Relaxed surfaces of Cu2GaAlTe4 (I-4)

Miller indices refer to the conventional cell with roughly a = 6.1 Å, c = 12.1 Å. A slab's termination, or an adsorbate's site, needn't be the most stable one. Unless it was free, the lattice is the bulk crystal's, which may come from another functional.

A (110) slab (3 Al, 6 Cu, 3 Ga and 12 Te atoms), relaxed in r2SCAN with the first 8 atoms held:
24
Lattice="7.3694 0 0 -2.4254 6.9588 0 0 0 25.0141" pbc="T T F"
Cu 0 0 11.438
Ga 2.472 3.479 11.438
Te 2.505 6.127 11.398
Te -0.017 2.576 11.478
Te -1.221 6.054 13.528
Al 3.685 0 13.572
Te 3.723 2.64 13.616
Cu -1.213 3.479 13.572
Te 2.345 6.108 6.875
Te -0.066 2.667 7.103
Ga 6.892 0.165 7.769
Cu 2.123 3.795 7.773
Cu 1.433 6.9 9.15
Te 3.7 2.549 9.291
Al -1.209 3.515 9.301
Te -1.097 6.151 9.365
Ga -0.013 0.059 15.691
Te 0.127 2.692 15.655
Te 2.477 6.022 15.711
Cu 2.737 3.418 15.907
Al 5.577 3.65 17.128
Cu 3.317 0.271 17.235
Te -1.315 6.108 17.88
Te 3.563 2.573 18.187

A (100) slab (4 Al, 8 Cu, 4 Ga and 16 Te atoms), relaxed in r2SCAN:
32
Lattice="6.0361 0 0 0 12.0151 0 0 0 26.4506" pbc="T T F"
Te 4.647 4.634 6.83
Te 1.325 1.426 7.003
Al 5.914 3.147 8.378
Cu 3.349 5.336 8.782
Ga 2.692 0.638 8.913
Cu 6.007 9.034 9.58
Te 1.489 4.402 10.149
Te 4.348 7.36 10.101
Te 4.65 1.586 10.246
Te 1.652 10.617 10.265
Cu 0.017 0.003 11.733
Cu 3.011 2.984 11.655
Ga 0.011 5.961 11.66
Al 3.087 8.981 11.785
Te 1.55 1.506 13.186
Te 4.419 4.504 13.194
Te 1.469 7.513 13.264
Te 4.635 10.511 13.257
Al 5.967 2.973 14.666
Cu 3.001 6.011 14.717
Cu 0.007 8.992 14.796
Ga 3.007 11.969 14.79
Te 1.366 4.609 16.186
Te 4.404 7.594 16.205
Te 4.706 1.353 16.349
Te 1.529 10.41 16.301
Cu 3.048 3.026 16.87
Ga 0.326 6.646 17.537
Cu 5.705 11.344 17.669
Al 3.14 9.154 18.072
Te 1.693 7.434 19.447
Te 4.407 10.642 19.621

A (101) slab (3 Al, 6 Cu, 3 Ga and 12 Te atoms), relaxed in r2SCAN with the first 10 atoms held:
24
Lattice="6.0361 0 0 -3.018 6.723 0 0 0 29.8178" pbc="T T F"
Cu 3.018 2.684 11.9
Te 1.506 0.695 12.524
Ga 0 5.368 13.249
Te 4.468 3.344 13.924
Al 0 1.329 14.597
Te 1.512 6.01 15.326
Cu 3.018 4.013 15.946
Te 1.568 1.991 16.616
Cu 0 6.697 17.294
Te -1.512 4.709 17.917
Te 1.5 3.419 7.157
Te -1.637 6.019 8.352
Ga 2.6 1.549 8.469
Al 0.006 4.117 9.153
Te 4.618 2.008 10.003
Cu -2.944 6.667 10.494
Te 1.558 4.71 11.217
Ga 0.001 2.672 18.642
Te 4.511 0.582 19.291
Al 3.124 5.339 20.09
Te 1.603 3.235 20.69
Cu 2.656 0.757 20.968
Cu -0.025 4.876 21.533
Te -1.929 6.118 22.368

A (102) slab (5 Al, 10 Cu, 5 Ga and 20 Te atoms), relaxed in r2SCAN with the first 8 atoms held:
40
Lattice="6.0361 0 0 0 17.0323 0 0 0 22.8596" pbc="T T F"
Te 1.506 0.035 11.388
Cu 3.018 2.119 11.427
Te 1.568 4.247 11.422
Cu 3.018 6.377 11.427
Al 3.018 10.635 11.427
Te 1.45 12.759 11.425
Ga 3.018 14.893 11.427
Te 1.512 8.467 11.472
Te 1.339 12.726 6.839
Te 1.358 8.519 7.002
Te 1.408 17.001 6.977
Te 1.392 4.223 7.074
Cu 2.5 6.405 7.722
Cu 2.508 10.655 7.739
Ga 2.608 2.079 7.847
Al 2.454 14.746 7.803
Ga 0.043 8.568 9.189
Cu 0.206 12.748 9.152
Cu 0.078 16.958 9.229
Al 6.018 4.342 9.299
Te 4.459 6.423 9.298
Te 4.534 10.732 9.264
Te 4.581 14.85 9.28
Te 4.626 2.056 9.421
Te 4.619 6.434 13.442
Ga 5.99 4.131 13.534
Te 4.614 10.639 13.544
Te 4.447 2.04 13.552
Te 4.524 14.831 13.607
Cu 0.123 8.518 13.656
Cu 0.127 12.801 13.663
Al 0.068 16.967 13.67
Al 2.535 6.434 14.925
Cu 2.497 2.09 15.125
Ga 2.554 10.769 15.114
Cu 2.48 14.885 15.121
Te 1.379 4.288 15.753
Te 1.431 8.534 15.915
Te 1.343 12.796 15.943
Te 1.345 17.022 15.875
